Relaxed surfaces of V5C2 (C2/c)

Miller indices refer to the conventional cell with roughly a = 11.4 Å, b = 5.0 Å, c = 5.4 Å, beta = 97.5°. A slab's termination, or an adsorbate's site, needn't be the most stable one. Unless it was free, the lattice is the bulk crystal's, which may come from another functional.

A (100) slab (8 C and 20 V atoms), relaxed in r2SCAN with the first 10 atoms held:
28
Lattice="4.9603 0 0 0 5.338 0 0 0 24.5" pbc="T T F"
V 4.424 2.493 10.874
V 0.536 5.162 10.874
V 1.944 1.924 11.63
V 3.016 4.593 11.63
C 1.437 0.214 12.87
C 3.523 2.882 12.87
V 4.544 1.067 13.026
V 0.417 3.736 13.026
V 2.066 1.85 14.047
V 2.894 4.519 14.047
C 3.823 0.885 7.517
C 1.138 3.554 7.517
V 2.031 1.737 7.563
V 2.929 4.406 7.563
V 4.558 2.562 8.304
V 0.403 5.231 8.304
V 2.875 0.663 9.533
V 2.086 3.332 9.533
C 0.966 1.514 9.625
C 3.994 4.183 9.625
V 4.56 2.6 15.123
V 0.401 5.269 15.123
C 3.511 0.815 15.199
C 1.449 3.484 15.199
V 1.963 1.784 16.428
V 2.997 4.453 16.428
V 4.445 1.159 17.114
V 0.515 3.828 17.114

A (310) slab (16 C and 40 V atoms), relaxed in r2SCAN:
56
Lattice="5.338 0 0 -0.7178 9.3062 0 0 0 26.3218" pbc="T T F"
V 4.029 1.764 7.517
C 2.343 9.283 7.489
V 4.036 8.276 7.855
V 1.401 0.904 8.059
V 1.513 7.62 8.344
V 3.368 5.613 8.385
C 4.289 3.841 8.463
V 0.619 4.901 8.815
V 2.538 3.081 9.139
C -0.363 6.841 9.053
V 3.411 0.368 9.538
V -0.126 2.391 9.531
C 1.656 1.489 10.138
V -0.033 8.788 10.054
C 2.249 5.229 10.183
V 3.242 7.153 10.306
V 4.077 4.296 10.727
V 0.573 6.332 10.899
V 1.397 3.628 11.223
C 3.613 9.13 11.402
V 3.306 1.724 11.469
V 0.619 1.049 11.93
C 4.932 2.925 12.023
V 1.787 8.411 12.093
V 2.614 5.67 12.366
V 4.469 7.743 12.598
V -0.027 4.82 13.029
C 0.935 6.82 13.052
C 2.25 1.269 13.269
V 3.212 3.27 13.293
V 4.054 0.346 13.724
V 0.571 2.419 13.955
V 0.68 8.985 14.229
C 3.59 5.164 14.299
V 2.565 7.041 14.392
V -0.122 6.365 14.853
C 4.192 8.265 14.92
V 1.788 4.461 15.099
V 2.612 1.757 15.423
V 4.446 3.793 15.595
V -0.057 0.936 16.015
C 0.936 2.86 16.138
C 1.528 6.6 16.184
V 2.5 8.608 16.267
V 3.311 5.698 16.791
V -0.227 7.721 16.784
V 0.647 5.008 17.183
C 3.548 1.248 17.268
V 2.566 3.188 17.507
V -0.183 2.476 17.937
C 4.233 4.248 17.858
V 1.672 0.469 17.978
V 1.783 7.185 18.263
V 3.769 9.119 18.467
V 4.494 6.325 18.805
C 0.124 8.113 18.833

A (11-1) slab (12 C and 30 V atoms), relaxed in r2SCAN:
42
Lattice="6.1572 0 0 2.6204 6.7994 0 0 0 24.557" pbc="T T F"
V 6.411 3.138 7.426
C 5.611 1.266 7.819
V 5.016 5.336 7.811
V 1.693 1.197 7.88
C 6.989 4.984 8.126
V 2.649 6.042 8.154
V 4.262 2.736 8.657
V 4.065 0.195 8.808
V 2 3.627 9.281
C 3.754 4.779 9.399
C 2.63 1.642 9.678
V 6.382 1.614 9.685
V 5.906 4.36 9.889
V 4.499 6.558 10.22
V 8.322 5.966 10.791
V 4.268 1.379 11.169
C 7.553 4.09 11.309
V 3.817 4.086 11.369
C 6.399 0.916 11.637
V 2.019 2.11 11.685
V 6.143 5.571 12.199
V 6.009 2.975 12.358
C 3.132 0.831 12.92
V 3.976 6.436 12.872
V 2.177 4.46 13.188
C 4.599 4.456 13.248
V 5.263 0.368 13.388
V 3.829 2.58 13.766
V 1.495 1.988 14.337
V 6.245 4.186 14.668
C 0.744 0.104 14.879
V 3.149 0.133 14.872
C 2.241 3.767 15.158
V 3.994 4.919 15.276
V 5.466 1.552 15.749
V 7.889 5.81 15.9
V 3.345 2.504 16.403
C 5.163 3.562 16.431
V 1.681 0.55 16.677
C 3.92 0.481 16.738
V 7.135 3.21 16.746
V 5.741 5.408 17.131

A (20-1) slab (12 C and 30 V atoms), relaxed in r2SCAN:
42
Lattice="4.9603 0 0 2.4802 7.2519 0 0 0 25.869" pbc="T T F"
C 6.006 4.556 7.467
V 4.507 5.868 7.578
V 5.428 2.548 7.733
V 2.857 3.841 7.801
V 2.978 1.277 7.854
C 1.114 0.635 8.292
V 6.953 6.228 8.331
C 3.931 2.795 9.266
V 5.486 4.213 9.466
V 4.586 0.849 9.834
V 4.572 6.776 9.786
V 2.102 2.116 9.895
V 3.026 4.583 10.262
C 6.419 6.143 10.381
C 1.052 1.099 11.406
V 4.416 2.657 11.446
V 5.378 5.12 11.872
V 2.905 6.397 11.902
V 2.907 0.442 11.955
V 1.935 2.901 12.349
C 3.521 4.45 12.419
C 6.399 6.653 13.45
V 0.545 0.95 13.52
V 4.534 3.409 13.914
V 2.055 4.706 13.967
V 4.542 5.983 13.997
V 3.024 1.194 14.423
C 1.428 2.752 14.463
C 3.502 4.96 15.488
V 6.895 6.52 15.607
V 5.338 1.735 15.974
V 2.854 3.002 16.035
V 5.349 4.327 16.083
V 4.435 6.89 16.403
C 3.509 1.057 16.603
V 2.968 4.875 17.538
C 1.366 3.217 17.577
V 4.462 2.574 18.015
V 4.584 0.01 18.068
V 2.013 1.303 18.136
V 5.414 5.235 18.29
C 3.915 6.547 18.402

A (110) slab (24 C and 60 V atoms), relaxed in r2SCAN with the first 34 atoms held:
84
Lattice="6.1572 0 0 1.2446 10.6031 0 0 0 28.1622" pbc="T T F"
V 6.367 4.654 11.814
C 4.237 5.296 11.828
V 6.989 9.956 11.814
C 4.859 10.597 11.828
V 2.483 1.775 11.925
V 3.106 7.076 11.925
V 2.461 4.465 12.683
V 3.083 9.766 12.683
C 0.708 0.944 12.78
V 4.735 1.585 12.794
C 1.33 6.245 12.78
V 5.357 6.887 12.794
C 3.086 2.744 13.735
C 3.708 8.045 13.735
V 0.65 2.779 13.776
V 4.614 4.287 13.774
V 1.272 8.08 13.776
V 5.236 9.589 13.774
V 6.16 0.167 14.538
V 6.782 5.469 14.538
V 2.321 1.005 14.604
V 2.943 6.307 14.604
V 4.489 2.187 15.368
V 2.297 3.696 15.366
C 6.018 3.731 15.407
V 5.112 7.489 15.368
V 2.919 8.997 15.366
C 6.64 9.032 15.407
V 4.368 4.889 16.348
V 4.991 10.19 16.348
C 1.616 0.229 16.362
C 2.239 5.53 16.362
V 0.485 2.009 16.46
V 1.108 7.311 16.46
V 4.19 1.518 7.5
V 4.85 6.919 7.5
V 2.498 9.705 7.531
C 6.628 10.57 7.796
C 5.86 5.289 7.974
C 2.478 0.679 8.087
V 4.919 9.563 8.136
V 4.195 4.294 8.173
V 0.506 1.373 8.373
C 3.309 6.079 8.36
V 1.129 6.541 8.453
C 5.016 2.574 9.109
V 6.62 3.978 9.217
C 5.655 7.848 9.156
V 3.262 7.897 9.245
V 2.653 2.471 9.261
V 7.195 9.295 9.291
V 4.342 0.749 10.009
V 2.569 5.241 10.016
V 4.978 6.027 9.999
V 3.199 10.555 10.044
V 0.303 1.995 10.841
V 4.281 3.458 10.83
V 4.913 8.765 10.843
C 1.87 3.499 10.868
V 0.937 7.26 10.853
C 2.477 8.819 10.904
V 6.6 4.701 17.228
C 5.452 6.474 17.224
C 4.874 1.198 17.284
V 3.355 7.121 17.327
V 7.271 9.997 17.259
V 2.75 1.831 17.355
V 2.606 4.466 18.216
C 1.041 2.953 18.298
C 1.745 8.267 18.329
V 5.53 8.262 18.266
V 4.88 3.023 18.36
V 3.282 9.854 18.37
V 4.164 0.376 19.007
V 4.754 5.772 19.029
V 0.327 1.169 19.067
V 1.298 6.462 19.22
V 2.622 2.599 19.765
C 4.75 9.286 19.82
V 6.492 4.033 19.904
C 3.995 4.077 19.86
V 3.327 7.911 19.882
V 6.885 9.041 19.912
V 2.63 5.26 20.716

A (30-1) slab (28 C and 70 V atoms), relaxed in r2SCAN:
98
Lattice="4.9603 0 0 0 18.3713 0 0 0 24.9821" pbc="T T F"
V 0.527 4.758 7.442
V 1.953 13.944 7.442
V 2.286 2.352 7.532
V 0.195 11.538 7.532
V 2.917 5.983 7.61
V 4.523 15.169 7.61
C 3.652 4.076 7.812
C 3.459 7.956 7.77
C 3.788 13.262 7.812
C 3.982 17.141 7.77
V 0.318 7.189 7.923
V 2.162 16.375 7.923
V 0.549 0.081 8.099
V 1.931 9.267 8.099
V 4.655 2.481 8.655
V 2.785 11.667 8.655
V 3.04 0.231 8.881
V 4.401 9.417 8.881
V 2.125 3.853 9.236
C 1.44 5.883 9.153
V 0.355 13.039 9.236
C 1.04 15.069 9.153
C 1.478 1.769 9.299
C 1.002 10.954 9.299
V 4.574 5.045 9.596
V 2.866 14.23 9.596
V 2.991 7.236 9.673
V 4.45 16.421 9.673
V 0.429 0.462 10.49
V 0.523 7.381 10.524
V 2.051 9.647 10.49
V 1.957 16.567 10.524
V 2.931 1.756 10.813
V 4.509 10.941 10.813
C 3.488 3.818 10.905
C 3.912 8.908 10.933
C 3.952 13.004 10.905
C 3.528 18.094 10.933
V 0.407 2.995 11.141
V 2.073 12.181 11.141
V 1.888 5.256 11.282
V 0.592 14.442 11.282
V 4.391 5.345 12.156
V 2.876 7.597 12.195
V 3.05 14.531 12.156
V 4.564 16.783 12.195
C 1.458 1.675 12.38
C 1.022 10.86 12.38
V 0.397 8.841 12.491
V 2.083 18.026 12.491
C 1.022 6.821 12.602
C 1.458 16.006 12.602
V 4.564 0.898 12.787
V 3.05 3.15 12.826
V 2.876 10.084 12.787
V 4.391 12.336 12.826
V 0.592 3.239 13.7
V 1.888 12.425 13.7
V 2.073 5.5 13.841
V 0.407 14.686 13.841
C 3.912 8.773 14.049
C 3.528 17.959 14.049
C 3.952 4.677 14.077
C 3.488 13.863 14.077
V 4.509 6.74 14.169
V 2.931 15.925 14.169
V 1.957 1.114 14.458
V 2.051 8.034 14.492
V 0.523 10.3 14.458
V 0.429 17.219 14.492
V 4.45 1.26 15.309
V 2.991 10.445 15.309
V 2.866 3.451 15.386
V 4.574 12.637 15.386
V 0.355 4.642 15.746
C 1.002 6.727 15.683
V 2.125 13.828 15.746
C 1.478 15.912 15.683
C 1.04 2.612 15.829
C 1.44 11.798 15.829
V 4.401 8.265 16.102
V 3.04 17.45 16.102
V 2.785 6.014 16.327
V 4.655 15.2 16.327
V 1.931 8.414 16.883
V 0.549 17.6 16.883
V 2.162 1.306 17.059
V 0.318 10.492 17.059
C 3.982 0.54 17.212
C 3.788 4.419 17.17
C 3.459 9.725 17.212
C 3.652 13.605 17.17
V 4.523 2.512 17.372
V 2.917 11.698 17.372
V 1.953 3.737 17.541
V 0.195 6.143 17.45
V 0.527 12.923 17.541
V 2.286 15.329 17.45

A (31-1) slab (16 C and 40 V atoms), relaxed in r2SCAN with the first 21 atoms held:
56
Lattice="7.2869 0 0 1.6962 7.4743 0 0 0 24.9328" pbc="T T F"
V 4.515 2.425 10.838
V 2.117 4.345 10.9
V 5.768 5.867 11.076
C 4.142 4.552 11.368
C 4.843 0.318 11.472
C 7.517 4.744 11.585
C 0.931 0.51 11.688
V 8.287 6.67 11.981
V 2.956 0.717 12.157
V 7.845 2.637 12.218
V 3.505 5.956 12.715
V 5.74 4.152 12.785
V 3.243 3.322 12.989
V 5.478 1.518 13.059
V 1.138 4.837 13.556
V 6.027 6.757 13.617
V 0.696 0.805 13.793
C 8.052 6.965 14.086
C 1.466 2.73 14.189
C 4.14 7.156 14.302
C 4.841 2.922 14.405
V 6.69 6.668 7.395
V 6.593 4.039 7.675
V 4.402 6.134 7.694
V 2.374 1.035 7.76
V 5.381 1.903 8.219
V 1.963 7.422 8.184
V 1.864 3.62 8.307
C 7.536 2.093 8.503
C 2.679 5.362 8.793
C 3.507 2.307 8.992
C 5.972 5.536 9.004
V 4.353 4.23 9.233
V 8.002 5.747 9.385
V 4.047 0.248 9.477
V 6.89 3.532 9.945
V 1.752 1.751 10.059
V 3.252 6.664 10.246
V 6.628 0.976 10.3
V 3.213 1.592 14.662
V 6.865 3.124 14.898
V 4.48 4.994 14.902
V 5.744 0.862 15.433
V 2.399 6.543 15.527
V 7.089 5.708 15.689
V 2.1 3.857 15.951
V 1 1.608 16.3
V 4.993 7.329 16.298
V 4.611 2.95 16.573
C 2.903 2.013 16.686
C 5.373 5.101 16.815
C 6.459 2.134 16.941
C 1.365 5.428 17.064
V 7.075 4.017 17.302
V 3.456 5.395 17.336
V 8.192 7.403 17.381
